Relaxed point defects in PbSe (Cmcm)

Each is one defect in a periodic cell, named by the atoms that it adds and removes. Nearby atoms may have rearranged, and its site needn't be the most stable one. Unless it was free, the lattice is the bulk crystal's, which may come from another functional.

One interstitial S atom (Pb24SSe24, charge -2), loosely relaxed in r2SCAN+rVV10:
49
Lattice="0 -11.9976 0 -6.414 -5.9988 8.8628 -6.414 -5.9988 -8.8628" pbc="T T T"
Se -6.365 -13.627 -7.674
Pb -6.366 -16.442 -7.648
Se -6.469 -10.32 -5.635
Pb -6.531 -7.503 -5.586
Se -8.561 -16.373 -5.516
Pb -8.542 -13.566 -5.532
Pb -4.234 -13.43 -5.485
Se -4.22 -4.272 -5.463
Pb -4.415 -10.297 -3.405
Se -8.548 -19.74 -3.295
Pb -6.343 -16.47 -3.337
Se -6.447 -13.581 -3.282
Pb -8.549 -10.54 -3.348
Se -4.738 -7.353 -3.284
Pb -2.052 -7.597 -1.253
Se -8.543 -16.432 -1.185
Se -4.277 -4.268 -1.187
Pb -8.562 -13.618 -1.113
Pb -4.285 -13.456 -1.127
Se -6.427 -10.395 -1.08
Pb -10.507 -19.552 -0.968
Se -10.586 -10.375 -1.01
Pb -6.48 -7.581 -1.025
Se -2.04 -10.407 -0.732
Pb -10.781 -16.573 0.942
Pb -6.431 -16.571 1.008
Pb -2.168 -4.53 0.993
Se -10.786 -13.742 1.056
Se -6.39 -13.745 1.144
Se -2.213 -13.73 1.051
Se -4.283 -7.635 1.15
Pb -8.523 -10.554 1.183
Pb -4.24 -10.439 1.16
Se -8.484 -19.784 1.337
Se -8.66 -16.597 2.802
Pb -8.638 -13.618 3.076
Pb -4.238 -13.56 3.322
Se -4.302 -4.367 3.297
Se -6.406 -10.31 3.385
Pb -6.404 -7.473 3.402
S -8.534 -14.974 5.34
Pb -8.559 -10.539 5.503
Pb -4.341 -10.48 5.538
Se -8.561 -19.659 5.581
Pb -6.277 -16.317 5.637
Se -4.251 -7.592 5.62
Se -5.938 -13.373 5.782
Se -6.494 -10.225 7.641
Pb -6.466 -7.424 7.738

One interstitial S atom (Pb24SSe24), loosely relaxed in r2SCAN+rVV10:
49
Lattice="0 -11.9976 0 -6.414 -5.9988 8.8628 -6.414 -5.9988 -8.8628" pbc="T T T"
Pb -6.409 -16.415 -7.708
Se -6.411 -13.598 -7.675
Se -8.559 -16.297 -5.527
Pb -4.343 -13.591 -5.452
Pb -8.559 -13.495 -5.487
Se -6.374 -10.347 -5.529
Pb -6.361 -7.535 -5.455
Se -4.282 -4.443 -5.549
Se -8.554 -19.657 -3.269
Pb -6.407 -16.478 -3.326
Pb -8.55 -10.462 -3.31
Se -6.402 -13.648 -3.241
Pb -4.277 -10.409 -3.213
Se -4.31 -7.567 -3.175
Se -4.233 -4.302 -1.164
Se -8.544 -16.408 -1.141
Pb -8.545 -13.615 -1.065
Se -6.424 -10.355 -1.097
Se -10.656 -10.322 -1.059
Pb -6.471 -7.536 -1.06
Pb -10.641 -19.496 -1.025
Pb -4.272 -13.486 -1.037
Se -2.145 -10.25 -1.027
Pb -2.149 -7.435 -1.043
Pb -10.852 -16.444 0.964
Pb -6.249 -16.436 1.008
Pb -8.561 -10.57 1.049
Se -8.523 -19.816 1.124
Pb -4.287 -10.383 1.137
Se -10.631 -13.657 1.222
Se -6.473 -13.641 1.25
Se -2.137 -13.583 1.207
Se -4.291 -7.561 1.193
Pb -2.138 -4.383 1.176
Se -8.59 -17.397 2.634
Se -6.428 -10.403 3.329
Pb -4.327 -13.488 3.405
Pb -8.571 -13.082 3.369
Pb -6.36 -7.558 3.408
Se -4.313 -4.311 3.353
S -8.525 -15.675 4.046
Pb -4.298 -10.439 5.543
Pb -8.553 -10.327 5.562
Se -4.273 -7.621 5.638
Se -8.546 -19.527 5.663
Pb -6.363 -16.353 5.661
Se -6.365 -13.522 5.699
Se -6.501 -10.247 7.689
Pb -6.425 -7.439 7.822

One interstitial S atom (Pb24SSe24, charge +2), loosely relaxed in r2SCAN+rVV10:
49
Lattice="0 -11.9976 0 -6.414 -5.9988 8.8628 -6.414 -5.9988 -8.8628" pbc="T T T"
Pb -5.885 -17.244 -7.866
Se -6.429 -13.101 -7.331
Se -8.384 -16.022 -5.788
Se -6.508 -10.304 -5.589
Se -4.318 -4.303 -5.623
Pb -6.465 -7.564 -5.471
Pb -4.197 -13.505 -5.417
Pb -8.851 -13.131 -5.248
Pb -6.371 -16.355 -3.359
Pb -4.299 -10.502 -3.403
Se -6.442 -13.554 -3.266
Pb -8.471 -10.269 -3.297
Se -4.31 -7.657 -3.31
Se -8.615 -19.467 -3.243
Se -2.277 -10.581 -1.29
Pb -2.331 -7.729 -1.2
Se -4.307 -4.403 -1.205
Pb -10.702 -19.482 -1.114
Se -8.564 -16.298 -1.13
Pb -4.294 -13.553 -1.082
Pb -8.529 -13.479 -1.056
Se -10.685 -10.286 -1.095
Se -6.422 -10.273 -1.13
Pb -6.421 -7.437 -1.066
Pb -4.353 -10.43 1.043
Pb -10.547 -16.5 1.072
Pb -6.403 -16.481 1.076
Pb -8.471 -10.399 1.09
Pb -2.221 -4.456 1.07
Se -8.547 -19.594 1.157
Se -10.627 -13.723 1.195
Se -6.411 -13.663 1.152
Se -2.152 -13.624 1.16
S -1.052 -9.003 1.19
Se -4.327 -7.597 1.177
Se -8.527 -16.395 3.308
Pb -8.523 -13.576 3.316
Pb -4.36 -13.579 3.345
Se -6.398 -10.381 3.312
Se -4.289 -4.413 3.307
Pb -6.464 -7.554 3.355
Pb -8.571 -10.615 5.49
Se -8.543 -19.794 5.631
Pb -6.442 -16.525 5.568
Se -6.411 -13.704 5.611
Pb -4.346 -10.423 5.557
Se -4.332 -7.64 5.672
Se -6.397 -10.529 7.662
Pb -6.588 -7.746 7.741

One interstitial S atom (Pb24SSe24, charge +4), loosely relaxed in r2SCAN+rVV10:
49
Lattice="0 -11.9976 0 -6.414 -5.9988 8.8628 -6.414 -5.9988 -8.8628" pbc="T T T"
Pb -6.308 -16.379 -7.695
Se -6.326 -13.548 -7.63
Se -6.439 -10.287 -5.613
Se -4.261 -4.452 -5.59
Se -8.565 -16.287 -5.546
Pb -4.15 -13.637 -5.543
Pb -8.552 -13.478 -5.496
Pb -6.388 -7.483 -5.533
Pb -4.67 -10.851 -3.518
Pb -8.542 -10.376 -3.36
Se -8.558 -19.579 -3.304
Pb -6.458 -16.448 -3.329
Se -6.365 -13.601 -3.326
Se -3.959 -7.852 -3.22
Se -8.558 -16.28 -1.198
Se -10.73 -10.365 -1.191
Se -6.375 -10.4 -1.192
Se -4.241 -4.442 -1.158
Pb -10.679 -19.563 -1.084
Pb -4.301 -13.62 -1.11
Pb -8.514 -13.469 -1.118
Pb -6.411 -7.602 -1.087
Se -2.143 -10.086 -0.91
Pb -2.134 -7.083 -0.544
Se -8.543 -19.694 0.977
Pb -10.655 -16.482 1.028
Pb -6.467 -16.508 1.061
Se -6.353 -13.665 1.074
Se -10.781 -13.637 1.056
Pb -8.548 -10.521 1.057
Pb -2.143 -4.168 1.106
Pb -4.373 -10.414 1.191
Se -4.367 -7.58 1.222
Se -2.136 -13.372 1.27
Pb -8.584 -13.567 2.972
Se -8.579 -16.404 3.065
Se -4.265 -4.273 3.25
Pb -4.255 -13.463 3.337
Se -6.459 -10.474 3.26
Pb -6.524 -7.673 3.325
Pb -5.962 -16.912 5.383
Pb -8.578 -10.453 5.536
Pb -4.22 -10.408 5.543
Se -4.331 -7.549 5.54
Se -8.558 -19.599 5.569
Se -6.751 -13.779 5.663
S -8.481 -15.234 5.889
Se -6.478 -10.41 7.682
Pb -6.432 -7.604 7.756

One interstitial S atom (Pb24SSe24, charge +1, atomic moments summing to 0.7 μB), loosely relaxed in r2SCAN+rVV10:
49
Lattice="0 -11.9976 0 -6.414 -5.9988 8.8628 -6.414 -5.9988 -8.8628" pbc="T T T"
Pb -6.413 -16.405 -7.712
Se -6.395 -13.585 -7.664
Se -8.553 -16.309 -5.523
Pb -8.558 -13.504 -5.486
Se -6.364 -10.354 -5.52
Pb -6.391 -7.541 -5.463
Se -4.274 -4.353 -5.521
Pb -4.371 -13.535 -5.429
Se -8.555 -19.658 -3.266
Pb -6.441 -16.471 -3.323
Pb -8.558 -10.464 -3.318
Se -6.407 -13.647 -3.231
Pb -4.318 -10.416 -3.166
Se -4.296 -7.591 -3.185
Se -4.207 -4.297 -1.156
Se -8.549 -16.4 -1.121
Se -6.444 -10.391 -1.083
Se -10.662 -10.328 -1.06
Pb -6.474 -7.571 -1.066
Pb -10.653 -19.501 -1.049
Pb -8.557 -13.6 -1.05
Pb -4.251 -13.477 -1.034
Se -2.137 -10.27 -1.028
Pb -2.134 -7.448 -1.05
Pb -10.872 -16.431 0.963
Pb -6.205 -16.43 0.959
Se -8.525 -19.789 1.094
Pb -8.587 -10.534 1.066
Se -10.643 -13.654 1.225
Se -2.14 -13.595 1.213
Pb -4.267 -10.376 1.153
Se -4.306 -7.561 1.201
Pb -2.141 -4.399 1.179
Se -6.471 -13.676 1.257
Se -8.516 -17.358 2.585
Pb -8.58 -13.093 3.341
Se -6.418 -10.397 3.334
Se -4.337 -4.324 3.33
Pb -4.316 -13.498 3.398
Pb -6.342 -7.562 3.422
S -8.543 -15.694 4.027
Pb -4.273 -10.433 5.55
Pb -8.531 -10.318 5.539
Se -4.277 -7.614 5.633
Se -8.536 -19.519 5.659
Pb -6.352 -16.379 5.681
Se -6.392 -13.547 5.679
Se -6.486 -10.264 7.703
Pb -6.433 -7.449 7.827

One interstitial S atom (Pb24SSe24, charge +3, atomic moments summing to 0.7 μB), loosely relaxed in r2SCAN+rVV10:
49
Lattice="0 -11.9976 0 -6.414 -5.9988 8.8628 -6.414 -5.9988 -8.8628" pbc="T T T"
Pb -6.39 -16.372 -7.757
Se -6.442 -13.564 -7.728
Se -8.568 -16.321 -5.598
Se -6.395 -10.287 -5.572
Se -4.303 -4.383 -5.624
Pb -8.552 -13.5 -5.499
Pb -4.34 -13.529 -5.547
Pb -6.416 -7.44 -5.499
Pb -6.414 -16.464 -3.358
Pb -4.385 -10.386 -3.382
Se -8.578 -19.574 -3.278
Se -6.414 -13.647 -3.3
Pb -8.447 -10.37 -3.346
Se -4.295 -7.565 -3.251
Pb -8.521 -13.568 -1.153
Se -10.722 -10.347 -1.223
Se -6.412 -10.346 -1.15
Se -2.08 -10.068 -1.163
Se -8.557 -16.386 -1.149
Pb -4.341 -13.548 -1.12
Pb -6.499 -7.518 -1.089
Se -4.283 -4.387 -1.136
Pb -10.695 -19.553 -1.01
Pb -2.468 -7.108 -0.793
Pb -10.694 -16.436 1.011
Pb -8.585 -10.609 1.028
Se -8.587 -19.774 1.131
Pb -6.439 -16.496 1.12
Se -10.732 -13.604 1.109
Pb -4.375 -10.401 1.145
Pb -2.054 -4.268 1.139
Se -6.428 -13.68 1.155
Se -2.175 -13.472 1.158
Se -4.379 -7.607 1.242
Se -8.668 -16.486 3.143
Pb -8.726 -13.651 3.186
Se -6.437 -10.553 3.232
Pb -4.273 -13.478 3.275
Pb -6.625 -7.773 3.281
Se -4.256 -4.288 3.282
Pb -5.769 -17.301 5.391
Pb -4.164 -10.558 5.525
Pb -8.666 -10.443 5.486
Se -8.59 -19.607 5.568
Se -4.214 -7.779 5.572
S -7.569 -15.243 5.783
Se -6.559 -13.302 5.816
Se -6.484 -10.364 7.677
Pb -6.486 -7.604 7.782

One interstitial S atom (Pb24SSe24, charge +4), loosely relaxed in HSE06:
49
Lattice="0 -11.9976 0 -6.414 -5.9988 8.8628 -6.414 -5.9988 -8.8628" pbc="T T T"
Pb -6.307 -16.353 -7.682
Se -6.328 -13.547 -7.618
Se -6.445 -10.295 -5.621
Pb -6.403 -7.507 -5.553
Se -4.265 -4.444 -5.61
Se -8.569 -16.285 -5.531
Pb -4.141 -13.645 -5.537
Pb -8.556 -13.489 -5.479
Pb -4.695 -10.854 -3.522
Se -8.558 -19.584 -3.295
Pb -6.453 -16.425 -3.328
Se -6.355 -13.589 -3.317
Pb -8.542 -10.361 -3.349
Se -3.91 -7.873 -3.183
Se -8.552 -16.28 -1.215
Se -10.712 -10.365 -1.178
Se -6.38 -10.4 -1.197
Se -4.229 -4.437 -1.168
Pb -10.664 -19.581 -1.071
Pb -4.294 -13.635 -1.127
Pb -8.518 -13.479 -1.124
Pb -6.427 -7.62 -1.077
Se -2.14 -10.057 -0.959
Pb -2.13 -7.083 -0.51
Se -8.542 -19.709 0.978
Pb -10.649 -16.472 1.021
Se -10.791 -13.641 1.048
Pb -6.467 -16.495 1.062
Se -6.34 -13.666 1.064
Pb -8.546 -10.526 1.071
Pb -2.145 -4.167 1.087
Pb -4.371 -10.391 1.199
Se -4.365 -7.58 1.226
Se -2.136 -13.387 1.284
Pb -8.575 -13.596 2.941
Se -8.588 -16.403 3.029
Se -6.448 -10.462 3.241
Pb -4.248 -13.487 3.327
Pb -6.526 -7.673 3.339
Se -4.261 -4.277 3.251
Pb -5.946 -16.888 5.4
Pb -4.227 -10.385 5.545
Se -4.34 -7.537 5.549
Se -8.557 -19.606 5.551
Pb -8.572 -10.45 5.55
Se -6.789 -13.814 5.689
S -8.516 -15.202 5.891
Se -6.498 -10.397 7.678
Pb -6.438 -7.61 7.745

One interstitial S atom (Pb24SSe24, charge +3, atomic moments summing to 0.7 μB), relaxed in HSE06:
49
Lattice="0 -11.9976 0 -6.414 -5.9988 8.8628 -6.414 -5.9988 -8.8628" pbc="T T T"
Pb -6.384 -16.355 -7.74
Se -6.445 -13.568 -7.728
Se -8.57 -16.326 -5.594
Se -6.394 -10.281 -5.575
Se -4.302 -4.382 -5.622
Pb -8.556 -13.52 -5.504
Pb -4.34 -13.546 -5.545
Pb -6.418 -7.445 -5.489
Pb -6.411 -16.453 -3.351
Pb -4.392 -10.366 -3.386
Se -8.579 -19.576 -3.274
Se -6.414 -13.649 -3.291
Pb -8.44 -10.357 -3.344
Se -4.294 -7.567 -3.251
Se -8.562 -16.385 -1.164
Se -10.709 -10.337 -1.207
Se -6.411 -10.342 -1.156
Se -2.058 -10.017 -1.201
Pb -8.525 -13.575 -1.147
Pb -4.341 -13.574 -1.117
Pb -6.499 -7.53 -1.108
Se -4.281 -4.394 -1.142
Pb -10.701 -19.553 -1.02
Pb -2.482 -7.098 -0.8
Pb -10.694 -16.414 1.013
Pb -8.572 -10.593 1.043
Se -8.588 -19.771 1.13
Pb -6.446 -16.481 1.112
Se -10.734 -13.599 1.115
Pb -2.044 -4.269 1.126
Se -6.425 -13.68 1.158
Se -2.175 -13.489 1.17
Pb -4.383 -10.392 1.165
Se -4.383 -7.615 1.239
Se -8.686 -16.473 3.133
Pb -8.733 -13.657 3.176
Se -6.432 -10.548 3.22
Pb -4.278 -13.488 3.282
Pb -6.632 -7.778 3.288
Se -4.252 -4.286 3.267
Pb -5.742 -17.313 5.407
Pb -4.159 -10.564 5.519
Pb -8.667 -10.435 5.503
Se -8.583 -19.618 5.566
Se -4.204 -7.801 5.576
S -7.557 -15.248 5.774
Se -6.592 -13.307 5.837
Se -6.487 -10.372 7.675
Pb -6.496 -7.621 7.779

One interstitial S atom (Pb24SSe24, charge +2), loosely relaxed in HSE06:
49
Lattice="0 -11.9976 0 -6.414 -5.9988 8.8628 -6.414 -5.9988 -8.8628" pbc="T T T"
Pb -5.866 -17.255 -7.854
Se -6.445 -13.101 -7.314
Se -8.356 -15.962 -5.819
Se -6.519 -10.307 -5.592
Se -4.311 -4.301 -5.611
Pb -6.472 -7.573 -5.476
Pb -4.202 -13.513 -5.422
Pb -8.864 -13.114 -5.246
Pb -4.293 -10.489 -3.399
Pb -6.36 -16.345 -3.34
Se -6.449 -13.565 -3.264
Pb -8.465 -10.262 -3.304
Se -4.317 -7.657 -3.307
Se -8.616 -19.478 -3.239
Se -2.284 -10.577 -1.302
Pb -2.334 -7.749 -1.214
Se -4.305 -4.4 -1.204
Pb -10.702 -19.488 -1.109
Se -8.571 -16.306 -1.128
Pb -4.295 -13.569 -1.085
Pb -8.534 -13.504 -1.059
Se -10.682 -10.282 -1.103
Se -6.427 -10.267 -1.134
Pb -6.422 -7.447 -1.06
Pb -4.353 -10.409 1.031
Pb -10.548 -16.503 1.072
Pb -6.402 -16.466 1.085
Pb -8.459 -10.386 1.097
Pb -2.219 -4.449 1.091
Se -8.551 -19.595 1.165
Se -10.616 -13.742 1.204
Se -6.412 -13.661 1.155
Se -2.152 -13.637 1.152
S -1.041 -8.997 1.2
Se -4.321 -7.602 1.174
Se -8.533 -16.395 3.293
Pb -8.527 -13.588 3.32
Pb -4.357 -13.603 3.339
Se -6.393 -10.379 3.303
Pb -6.465 -7.568 3.337
Se -4.29 -4.418 3.293
Pb -8.557 -10.603 5.503
Se -8.543 -19.796 5.632
Pb -6.45 -16.503 5.558
Se -6.403 -13.699 5.613
Pb -4.363 -10.416 5.58
Se -4.338 -7.643 5.672
Se -6.395 -10.525 7.655
Pb -6.599 -7.75 7.745

One interstitial S atom (Pb24SSe24), loosely relaxed in HSE06:
49
Lattice="0 -11.9976 0 -6.414 -5.9988 8.8628 -6.414 -5.9988 -8.8628" pbc="T T T"
Pb -6.416 -16.403 -7.711
Se -6.399 -13.599 -7.663
Se -4.299 -4.428 -5.555
Se -8.56 -16.295 -5.534
Pb -8.558 -13.511 -5.488
Se -6.379 -10.347 -5.538
Pb -6.368 -7.547 -5.458
Pb -4.339 -13.592 -5.448
Se -8.557 -19.654 -3.264
Pb -6.416 -16.464 -3.326
Pb -8.544 -10.442 -3.303
Se -6.393 -13.648 -3.236
Pb -4.285 -10.39 -3.205
Se -4.298 -7.566 -3.181
Se -8.551 -16.402 -1.151
Se -4.24 -4.299 -1.162
Pb -8.544 -13.623 -1.061
Se -6.432 -10.351 -1.08
Pb -6.465 -7.552 -1.077
Pb -10.656 -19.508 -1.045
Pb -4.258 -13.491 -1.047
Se -10.64 -10.315 -1.042
Se -2.151 -10.258 -1.037
Pb -2.146 -7.465 -1.045
Pb -10.841 -16.441 0.974
Pb -6.263 -16.427 1.013
Se -8.525 -19.815 1.125
Pb -8.556 -10.58 1.073
Pb -4.28 -10.375 1.138
Se -10.638 -13.662 1.22
Se -6.458 -13.641 1.246
Se -2.141 -13.593 1.21
Se -4.299 -7.566 1.202
Pb -2.133 -4.373 1.174
Se -8.594 -17.391 2.649
Pb -8.571 -13.087 3.341
Se -6.413 -10.391 3.324
Se -4.309 -4.312 3.346
Pb -4.327 -13.502 3.402
Pb -6.369 -7.566 3.412
S -8.522 -15.673 4.051
Pb -4.292 -10.43 5.537
Pb -8.546 -10.317 5.558
Se -4.278 -7.626 5.646
Se -8.547 -19.527 5.662
Pb -6.355 -16.338 5.674
Se -6.37 -13.524 5.689
Se -6.486 -10.249 7.693
Pb -6.444 -7.451 7.816

One interstitial S atom (Pb24SSe24, charge -2), relaxed in HSE06:
49
Lattice="0 -11.9976 0 -6.414 -5.9988 8.8628 -6.414 -5.9988 -8.8628" pbc="T T T"
Pb -6.371 -16.43 -7.653
Se -6.363 -13.629 -7.665
Se -6.478 -10.321 -5.642
Pb -6.524 -7.521 -5.579
Se -8.562 -16.359 -5.521
Pb -8.54 -13.565 -5.541
Pb -4.238 -13.453 -5.49
Se -4.225 -4.272 -5.467
Pb -4.43 -10.293 -3.4
Se -8.549 -19.732 -3.287
Pb -6.339 -16.454 -3.339
Se -6.449 -13.587 -3.278
Pb -8.546 -10.516 -3.338
Se -4.719 -7.38 -3.271
Se -8.545 -16.421 -1.188
Pb -2.051 -7.603 -1.247
Se -4.279 -4.273 -1.187
Pb -8.568 -13.621 -1.125
Pb -4.284 -13.478 -1.135
Se -6.434 -10.388 -1.075
Pb -10.511 -19.561 -0.967
Se -10.572 -10.367 -0.995
Pb -6.477 -7.592 -1.028
Se -2.041 -10.39 -0.744
Pb -10.78 -16.556 0.949
Pb -6.435 -16.551 1.009
Se -10.806 -13.744 1.038
Pb -2.168 -4.512 0.997
Se -6.377 -13.745 1.135
Se -2.212 -13.734 1.055
Pb -8.52 -10.542 1.184
Pb -4.234 -10.421 1.159
Se -4.285 -7.633 1.159
Se -8.482 -19.781 1.347
Se -8.661 -16.593 2.817
Pb -8.644 -13.649 3.049
Pb -4.244 -13.575 3.319
Se -4.302 -4.365 3.295
Se -6.405 -10.312 3.388
Pb -6.403 -7.494 3.392
S -8.526 -14.988 5.337
Pb -8.56 -10.51 5.503
Pb -4.341 -10.463 5.535
Se -8.563 -19.659 5.579
Se -4.251 -7.596 5.624
Pb -6.25 -16.318 5.651
Se -5.95 -13.397 5.79
Se -6.492 -10.224 7.641
Pb -6.468 -7.443 7.726

One interstitial S atom (Pb24SSe24, charge +1, atomic moments summing to 0.7 μB), loosely relaxed in HSE06:
49
Lattice="0 -11.9976 0 -6.414 -5.9988 8.8628 -6.414 -5.9988 -8.8628" pbc="T T T"
Pb -6.417 -16.392 -7.712
Se -6.39 -13.586 -7.652
Se -8.556 -16.305 -5.528
Pb -8.559 -13.512 -5.487
Se -6.371 -10.354 -5.524
Pb -6.392 -7.554 -5.465
Se -4.282 -4.334 -5.529
Pb -4.375 -13.536 -5.426
Se -8.555 -19.66 -3.259
Pb -6.444 -16.458 -3.328
Pb -8.552 -10.454 -3.314
Se -6.405 -13.651 -3.226
Pb -4.333 -10.394 -3.158
Se -4.286 -7.59 -3.189
Pb -10.674 -19.509 -1.065
Se -8.553 -16.388 -1.13
Se -6.457 -10.388 -1.075
Pb -6.462 -7.587 -1.079
Pb -2.13 -7.472 -1.057
Se -4.215 -4.294 -1.145
Pb -8.558 -13.599 -1.048
Pb -4.243 -13.476 -1.047
Se -10.645 -10.322 -1.045
Se -2.146 -10.274 -1.032
Pb -10.876 -16.428 0.966
Pb -6.213 -16.415 0.968
Se -8.519 -19.783 1.088
Pb -8.579 -10.545 1.092
Se -10.645 -13.653 1.219
Se -2.147 -13.605 1.217
Pb -4.266 -10.369 1.158
Se -4.303 -7.569 1.206
Pb -2.127 -4.394 1.181
Se -6.463 -13.678 1.254
Se -8.51 -17.356 2.592
Pb -8.582 -13.102 3.325
Se -6.411 -10.391 3.334
Se -4.33 -4.326 3.318
Pb -4.322 -13.511 3.405
Pb -6.337 -7.573 3.427
S -8.542 -15.703 4.024
Pb -4.275 -10.427 5.544
Pb -8.525 -10.309 5.53
Se -4.274 -7.621 5.642
Se -8.538 -19.526 5.666
Pb -6.344 -16.364 5.693
Se -6.399 -13.552 5.671
Se -6.483 -10.261 7.699
Pb -6.445 -7.459 7.819
